Relaxed structures from a DFT study of B2H6 adsorbed on bare α-Al2O3(0001)

They can include metastable forms and reference structures, such as a clean host or a free molecule. Learned potentials proposed many of the starting structures, and made any amorphous part.

A slab (Al56B2H6O84), relaxed in r2SCAN+rVV10 with the first 35 atoms held:
148
Lattice="12.5758 0 0 -6.2879 10.891 0 0 0 28" pbc="T T F"
Al 0.001 0 5
Al 8.085 1.556 5
Al 3.594 3.112 5
Al -0.897 4.668 5
Al 7.187 6.224 5
Al 2.696 7.78 5
Al -1.796 9.335 5
O 11.002 0.59 5.137
O 1.299 1.069 5.137
O 3.871 1.453 5.137
O 6.511 2.146 5.137
O 9.383 2.625 5.137
O -0.621 3.009 5.137
O 2.019 3.702 5.137
O 4.892 4.181 5.137
O 7.464 4.565 5.137
O -2.472 5.258 5.137
O 0.401 5.737 5.137
O 2.972 6.121 5.137
O 5.612 6.814 5.137
O -4.091 7.293 5.137
O -1.519 7.677 5.137
O 1.121 8.369 5.137
O 3.994 8.848 5.137
O 6.565 9.233 5.137
O -3.37 9.925 5.137
O -0.498 10.404 5.137
O 2.074 10.789 5.137
Al 5.391 1.038 6.002
Al 0.899 2.594 6.002
Al 8.984 4.149 6.002
Al 4.492 5.705 6.002
Al 0.001 7.261 6.002
Al -4.49 8.817 6.002
Al 3.594 10.373 6.002
Al 2.695 0.52 6.283
Al 10.781 2.075 6.284
Al 6.289 3.631 6.284
Al 1.797 5.186 6.284
Al -2.694 6.742 6.284
Al 5.391 8.298 6.284
Al 0.899 9.854 6.284
O 4.277 0.061 7.283
O 6.792 0.561 7.283
O 9.594 0.934 7.282
O -0.215 1.618 7.28
O 2.301 2.116 7.279
O 5.102 2.49 7.281
O 7.869 3.173 7.283
O 10.382 3.674 7.279
O 0.611 4.047 7.28
O 3.381 4.733 7.278
O 5.894 5.229 7.281
O 8.694 5.602 7.282
O -1.113 6.286 7.282
O 1.403 6.785 7.282
O 4.205 7.158 7.282
O 6.972 7.84 7.282
O -3.088 8.339 7.283
O -0.287 8.714 7.283
O 2.481 9.398 7.282
O 4.997 9.896 7.283
O -4.777 10.265 7.279
Al 0.005 0.003 8.174
Al 8.086 1.556 8.178
Al 3.59 3.116 8.172
Al -0.898 4.664 8.175
Al 7.185 6.223 8.177
Al 2.696 7.78 8.177
Al -1.795 9.334 8.178
Al 5.39 1.039 8.579
Al 0.898 2.595 8.6
Al 8.983 4.149 8.583
Al 4.491 5.705 8.583
Al 0.002 7.259 8.583
Al -4.491 8.815 8.579
Al 3.597 10.374 8.583
O 8.376 0.104 9.48
O 11.177 0.478 9.479
O 1.114 0.96 9.461
O 3.882 1.659 9.476
O 6.681 2.031 9.482
O 9.199 2.533 9.482
O -0.62 3.223 9.465
O 2.203 3.595 9.464
O 4.708 4.089 9.479
O 7.474 4.771 9.48
O -2.302 5.145 9.48
O 0.216 5.644 9.479
O 2.985 6.327 9.481
O 5.785 6.699 9.479
O 8.3 7.203 9.483
O -1.506 7.885 9.479
O 1.294 8.256 9.48
O 3.81 8.757 9.48
O 6.583 9.435 9.486
O -3.201 9.81 9.482
O -0.685 10.316 9.485
Al 2.688 0.527 10.456
Al 10.794 2.08 10.477
Al 6.284 3.63 10.477
Al 1.793 5.176 10.476
Al -2.691 6.738 10.476
Al 5.39 8.299 10.477
Al 0.902 9.854 10.478
Al 0.004 0.015 10.755
Al 8.091 1.557 10.759
Al 3.581 3.113 10.75
Al -0.891 4.66 10.755
Al 7.184 6.219 10.759
Al 2.694 7.777 10.759
Al -1.797 9.338 10.762
O 6.969 0.448 11.623
O 9.612 1.142 11.624
O -0.382 1.538 11.615
O 2.448 2.007 11.598
O 5.102 2.696 11.621
O 7.683 3.08 11.624
O -2.014 3.559 11.628
O 0.623 4.244 11.618
O 3.189 4.632 11.629
O 6.064 5.112 11.624
O 8.706 5.808 11.623
O -1.296 6.187 11.621
O 1.575 6.668 11.623
O 4.214 7.364 11.624
O 6.781 7.742 11.624
O -2.913 8.226 11.623
O -0.276 8.921 11.625
O 2.298 9.304 11.623
O 5.176 9.789 11.623
O -4.763 10.476 11.629
O -2.205 10.866 11.627
Al 5.392 1.038 11.732
Al 8.984 4.148 11.75
Al -4.493 8.807 11.717
Al 4.488 5.704 11.752
Al 0 7.26 11.751
Al 3.598 10.373 11.752
Al 0.893 2.607 11.964
H 1.989 0.749 13.551
H 1.014 2.58 13.858
B 1.883 1.822 14.274
H -6.04 10.815 14.308
H 2.942 2.288 14.518
B 1.363 0.209 14.593
H -4.161 10.327 15.076
H 1.361 1.299 15.357

A slab (Al56B2H6O84), relaxed in r2SCAN+rVV10 with the first 35 atoms held:
148
Lattice="12.5758 0 0 -6.2879 10.891 0 0 0 28" pbc="T T F"
Al 0.001 0 5
Al 8.085 1.556 5
Al 3.594 3.112 5
Al -0.897 4.668 5
Al 7.187 6.224 5
Al 2.696 7.78 5
Al -1.796 9.335 5
O 11.002 0.59 5.137
O 1.299 1.069 5.137
O 3.871 1.453 5.137
O 6.511 2.146 5.137
O 9.383 2.625 5.137
O -0.621 3.009 5.137
O 2.019 3.702 5.137
O 4.892 4.181 5.137
O 7.464 4.565 5.137
O -2.472 5.258 5.137
O 0.401 5.737 5.137
O 2.972 6.121 5.137
O 5.612 6.814 5.137
O -4.091 7.293 5.137
O -1.519 7.677 5.137
O 1.121 8.369 5.137
O 3.994 8.848 5.137
O 6.565 9.233 5.137
O -3.37 9.925 5.137
O -0.498 10.404 5.137
O 2.074 10.789 5.137
Al 5.391 1.038 6.002
Al 0.899 2.594 6.002
Al 8.984 4.149 6.002
Al 4.492 5.705 6.002
Al 0.001 7.261 6.002
Al -4.49 8.817 6.002
Al 3.594 10.373 6.002
Al 2.695 0.52 6.283
Al 10.781 2.075 6.284
Al 6.289 3.631 6.284
Al 1.797 5.186 6.284
Al -2.694 6.742 6.284
Al 5.391 8.298 6.284
Al 0.899 9.854 6.284
O 4.277 0.061 7.283
O 6.792 0.561 7.283
O 9.594 0.934 7.282
O -0.215 1.618 7.279
O 2.301 2.116 7.279
O 5.102 2.49 7.281
O 7.869 3.173 7.283
O 10.381 3.674 7.279
O 0.611 4.047 7.279
O 3.381 4.733 7.278
O 5.894 5.229 7.281
O 8.694 5.602 7.282
O -1.113 6.286 7.282
O 1.403 6.785 7.282
O 4.205 7.158 7.282
O 6.972 7.84 7.282
O -3.088 8.339 7.283
O -0.287 8.714 7.283
O 2.481 9.398 7.282
O 4.997 9.896 7.283
O -4.777 10.265 7.279
Al 0.005 0.003 8.174
Al 8.086 1.556 8.178
Al 3.59 3.116 8.172
Al -0.898 4.664 8.175
Al 7.186 6.223 8.177
Al 2.696 7.78 8.177
Al -1.795 9.334 8.178
Al 5.39 1.039 8.579
Al 0.898 2.595 8.6
Al 8.983 4.149 8.583
Al 4.491 5.705 8.583
Al 0.001 7.259 8.583
Al -4.491 8.815 8.578
Al 3.597 10.374 8.583
O 8.376 0.105 9.479
O 11.177 0.478 9.479
O 1.114 0.96 9.461
O 3.882 1.658 9.476
O 6.681 2.031 9.482
O 9.199 2.533 9.481
O -0.62 3.223 9.465
O 2.203 3.595 9.464
O 4.708 4.089 9.479
O 7.474 4.771 9.479
O -2.302 5.145 9.479
O 0.216 5.644 9.479
O 2.985 6.327 9.481
O 5.785 6.699 9.478
O 8.3 7.202 9.483
O -1.506 7.885 9.479
O 1.294 8.257 9.48
O 3.81 8.757 9.48
O 6.583 9.435 9.486
O -3.2 9.81 9.482
O -0.685 10.316 9.485
Al 2.688 0.527 10.456
Al 10.794 2.08 10.477
Al 6.284 3.63 10.477
Al 1.793 5.176 10.476
Al -2.691 6.738 10.476
Al 5.39 8.3 10.477
Al 0.902 9.854 10.478
Al 0.004 0.015 10.754
Al 8.091 1.557 10.759
Al 3.581 3.113 10.75
Al -0.891 4.66 10.755
Al 7.184 6.219 10.759
Al 2.694 7.777 10.759
Al -1.797 9.338 10.762
O 6.969 0.448 11.623
O 9.612 1.142 11.624
O -0.382 1.538 11.615
O 2.448 2.007 11.598
O 5.102 2.696 11.621
O 7.683 3.08 11.624
O -2.014 3.56 11.628
O 0.623 4.244 11.617
O 3.189 4.631 11.629
O 6.063 5.113 11.624
O 8.705 5.808 11.623
O -1.296 6.187 11.621
O 1.575 6.668 11.623
O 4.214 7.364 11.624
O 6.781 7.742 11.624
O -2.913 8.226 11.623
O -0.276 8.921 11.625
O 2.298 9.304 11.623
O 5.176 9.789 11.622
O -4.763 10.476 11.629
O -2.205 10.866 11.627
Al 5.392 1.038 11.731
Al 8.984 4.148 11.749
Al -4.493 8.807 11.717
Al 4.488 5.703 11.751
Al 0 7.26 11.751
Al 3.598 10.373 11.752
Al 0.893 2.607 11.964
H 1.99 0.752 13.55
H 1.012 2.581 13.856
B 1.883 1.826 14.274
H -6.033 10.811 14.311
H 2.942 2.293 14.517
B 1.368 0.211 14.595
H -4.152 10.335 15.081
H 1.36 1.304 15.356

A slab (Al56B2H6O84), relaxed in r2SCAN+rVV10 with the first 35 atoms held:
148
Lattice="12.5758 0 0 -6.2879 10.891 0 0 0 28" pbc="T T F"
Al 0.001 0 5
Al 8.085 1.556 5
Al 3.594 3.112 5
Al -0.897 4.668 5
Al 7.187 6.224 5
Al 2.696 7.78 5
Al -1.796 9.335 5
O 11.002 0.59 5.137
O 1.299 1.069 5.137
O 3.871 1.453 5.137
O 6.511 2.146 5.137
O 9.383 2.625 5.137
O -0.621 3.009 5.137
O 2.019 3.702 5.137
O 4.892 4.181 5.137
O 7.464 4.565 5.137
O -2.472 5.258 5.137
O 0.401 5.737 5.137
O 2.972 6.121 5.137
O 5.612 6.814 5.137
O -4.091 7.293 5.137
O -1.519 7.677 5.137
O 1.121 8.369 5.137
O 3.994 8.848 5.137
O 6.565 9.233 5.137
O -3.37 9.925 5.137
O -0.498 10.404 5.137
O 2.074 10.789 5.137
Al 5.391 1.038 6.002
Al 0.899 2.594 6.002
Al 8.984 4.149 6.002
Al 4.492 5.705 6.002
Al 0.001 7.261 6.002
Al -4.49 8.817 6.002
Al 3.594 10.373 6.002
Al 2.695 0.52 6.284
Al 10.781 2.074 6.284
Al 6.289 3.631 6.284
Al 1.797 5.186 6.283
Al -2.694 6.742 6.283
Al 5.391 8.299 6.284
Al 0.899 9.854 6.283
O 4.277 0.062 7.282
O 6.791 0.561 7.282
O 9.593 0.933 7.282
O -0.215 1.618 7.28
O 2.301 2.116 7.279
O 5.102 2.491 7.283
O 7.869 3.174 7.282
O 10.382 3.673 7.278
O 0.612 4.047 7.279
O 3.382 4.733 7.279
O 5.895 5.229 7.282
O 8.696 5.601 7.281
O -1.113 6.285 7.281
O 1.403 6.785 7.283
O 4.205 7.158 7.283
O 6.972 7.84 7.282
O -3.088 8.339 7.283
O -0.287 8.713 7.283
O 2.479 9.397 7.283
O 4.996 9.896 7.282
O -4.778 10.265 7.279
Al 0.004 0.002 8.175
Al 8.085 1.556 8.177
Al 3.59 3.114 8.174
Al -0.899 4.663 8.172
Al 7.189 6.223 8.177
Al 2.697 7.781 8.178
Al -1.796 9.336 8.178
Al 5.388 1.039 8.583
Al 0.899 2.592 8.6
Al 8.984 4.148 8.583
Al 4.494 5.705 8.579
Al 0 7.26 8.579
Al -4.49 8.817 8.583
Al 3.595 10.374 8.583
O 8.374 0.103 9.48
O 11.175 0.477 9.479
O 1.114 0.963 9.465
O 3.88 1.661 9.479
O 6.682 2.033 9.48
O 9.199 2.533 9.481
O -0.62 3.222 9.464
O 2.206 3.596 9.461
O 4.708 4.095 9.486
O 7.476 4.771 9.478
O -2.3 5.144 9.479
O 0.217 5.644 9.476
O 2.987 6.326 9.482
O 5.783 6.698 9.483
O 8.301 7.199 9.479
O -1.505 7.882 9.482
O 1.292 8.252 9.485
O 3.807 8.756 9.479
O 6.578 9.436 9.479
O -3.199 9.811 9.481
O -0.683 10.312 9.479
Al 2.685 0.528 10.477
Al 10.791 2.076 10.476
Al 6.288 3.629 10.477
Al 1.795 5.176 10.455
Al -2.691 6.739 10.477
Al 5.393 8.303 10.476
Al 0.898 9.856 10.478
Al -0.892 4.656 10.75
Al 0.005 0.01 10.755
Al 8.088 1.556 10.759
Al 3.58 3.108 10.754
Al 7.192 6.223 10.759
Al 2.694 7.777 10.762
Al -1.799 9.34 10.759
O 6.965 0.45 11.623
O 9.608 1.141 11.623
O -0.392 1.529 11.617
O 2.454 2.012 11.615
O 5.105 2.699 11.622
O 7.686 3.079 11.624
O -2.011 3.558 11.629
O 0.633 4.228 11.598
O 3.192 4.64 11.629
O 6.075 5.113 11.624
O 8.711 5.806 11.623
O -1.291 6.182 11.621
O 1.575 6.659 11.627
O 4.216 7.367 11.623
O 6.788 7.747 11.623
O -2.914 8.226 11.624
O -0.278 8.922 11.623
O 2.295 9.303 11.625
O 5.172 9.786 11.62
O -4.769 10.478 11.628
O -2.2 10.865 11.624
Al 4.502 5.707 11.719
Al 0 7.262 11.731
Al -4.49 8.818 11.75
Al 5.389 1.041 11.752
Al 8.987 4.147 11.752
Al 3.596 10.372 11.751
Al 0.891 2.582 11.964
H 1.941 4.467 13.551
H 0.853 2.701 13.856
H 3.526 3.388 14.325
B 1.063 3.836 14.269
H 0.122 4.514 14.503
B 2.713 4.205 14.601
H 2.986 5.257 15.084
H 1.769 3.656 15.36

A slab (Al56B2H6O84), relaxed in r2SCAN+rVV10 with the first 35 atoms held:
148
Lattice="12.5758 0 0 -6.2879 10.891 0 0 0 28" pbc="T T F"
Al 0.001 0 5
Al 8.085 1.556 5
Al 3.594 3.112 5
Al -0.897 4.668 5
Al 7.187 6.224 5
Al 2.696 7.78 5
Al -1.796 9.335 5
O 11.002 0.59 5.137
O 1.299 1.069 5.137
O 3.871 1.453 5.137
O 6.511 2.146 5.137
O 9.383 2.625 5.137
O -0.621 3.009 5.137
O 2.019 3.702 5.137
O 4.892 4.181 5.137
O 7.464 4.565 5.137
O -2.472 5.258 5.137
O 0.401 5.737 5.137
O 2.972 6.121 5.137
O 5.612 6.814 5.137
O -4.091 7.293 5.137
O -1.519 7.677 5.137
O 1.121 8.369 5.137
O 3.994 8.848 5.137
O 6.565 9.233 5.137
O -3.37 9.925 5.137
O -0.498 10.404 5.137
O 2.074 10.789 5.137
Al 5.391 1.038 6.002
Al 0.899 2.594 6.002
Al 8.984 4.149 6.002
Al 4.492 5.705 6.002
Al 0.001 7.261 6.002
Al -4.49 8.817 6.002
Al 3.594 10.373 6.002
Al 2.696 0.519 6.284
Al 10.78 2.076 6.284
Al 6.29 3.631 6.284
Al 1.797 5.187 6.284
Al -2.695 6.741 6.284
Al 5.391 8.298 6.284
Al 0.899 9.854 6.283
O 4.278 0.062 7.283
O 6.794 0.561 7.282
O 9.595 0.929 7.278
O -0.215 1.617 7.283
O 2.301 2.117 7.283
O 5.102 2.49 7.282
O 7.869 3.174 7.279
O 10.386 3.671 7.28
O 0.61 4.046 7.282
O 3.377 4.73 7.282
O 5.89 5.23 7.279
O 8.696 5.602 7.279
O -1.11 6.288 7.279
O 1.403 6.785 7.282
O 4.203 7.158 7.283
O 6.972 7.841 7.282
O -3.088 8.341 7.282
O -0.287 8.715 7.283
O 2.481 9.396 7.282
O 4.996 9.896 7.283
O -4.778 10.269 7.282
Al 0.002 -0.001 8.178
Al 8.09 1.559 8.169
Al 3.593 3.113 8.178
Al -0.901 4.671 8.175
Al 7.187 6.22 8.174
Al 2.694 7.779 8.178
Al -1.795 9.335 8.177
Al 5.392 1.039 8.581
Al 0.897 2.595 8.582
Al 8.984 4.15 8.601
Al 4.492 5.706 8.582
Al 0 7.26 8.582
Al -4.49 8.815 8.582
Al 3.594 10.371 8.579
O 8.377 0.1 9.484
O 11.168 0.475 9.487
O 1.112 0.978 9.481
O 3.885 1.66 9.481
O 6.684 2.033 9.478
O 9.199 2.515 9.462
O -0.611 3.215 9.479
O 2.191 3.587 9.48
O 4.708 4.089 9.481
O 7.465 4.777 9.465
O -2.288 5.151 9.464
O 0.217 5.646 9.48
O 2.983 6.328 9.479
O 5.783 6.7 9.48
O 8.301 7.199 9.478
O -1.506 7.884 9.481
O 1.293 8.255 9.479
O 3.809 8.758 9.483
O 6.578 9.44 9.478
O -3.197 9.812 9.479
O -0.681 10.315 9.482
Al 2.696 0.519 10.477
Al 10.772 2.087 10.474
Al 6.3 3.636 10.473
Al 1.793 5.185 10.477
Al -2.697 6.732 10.475
Al 5.395 8.294 10.476
Al 0.899 9.854 10.479
Al 8.089 1.567 10.741
Al 0 0.003 10.76
Al 3.598 3.113 10.76
Al -0.912 4.667 10.756
Al 7.195 6.215 10.755
Al 2.694 7.775 10.759
Al -1.798 9.333 10.759
O 6.974 0.457 11.626
O 9.598 1.14 11.636
O -0.405 1.528 11.623
O 2.474 2.005 11.623
O 5.121 2.699 11.623
O 7.707 3.091 11.608
O -2.039 3.565 11.612
O 0.614 4.252 11.622
O 3.194 4.636 11.624
O 6.073 5.113 11.629
O 8.71 5.8 11.616
O -1.301 6.19 11.628
O 1.574 6.669 11.624
O 4.216 7.363 11.623
O 6.79 7.742 11.621
O -2.916 8.224 11.623
O -0.276 8.921 11.624
O 2.292 9.3 11.624
O 5.174 9.78 11.623
O -4.767 10.476 11.623
O -2.196 10.859 11.623
Al 5.392 1.037 11.738
Al 0.898 2.594 11.747
Al 4.495 5.704 11.749
Al -0.001 7.26 11.747
Al 3.596 10.365 11.713
Al -4.491 8.815 11.751
Al 8.984 4.163 11.961
H 8.832 2.103 13.618
H 8.909 4.174 13.862
H 10.787 2.113 14.284
B 8.488 3.128 14.335
B 9.675 1.902 14.63
H 7.345 3.085 14.634
H 9.333 0.894 15.158
H 9.24 2.915 15.381
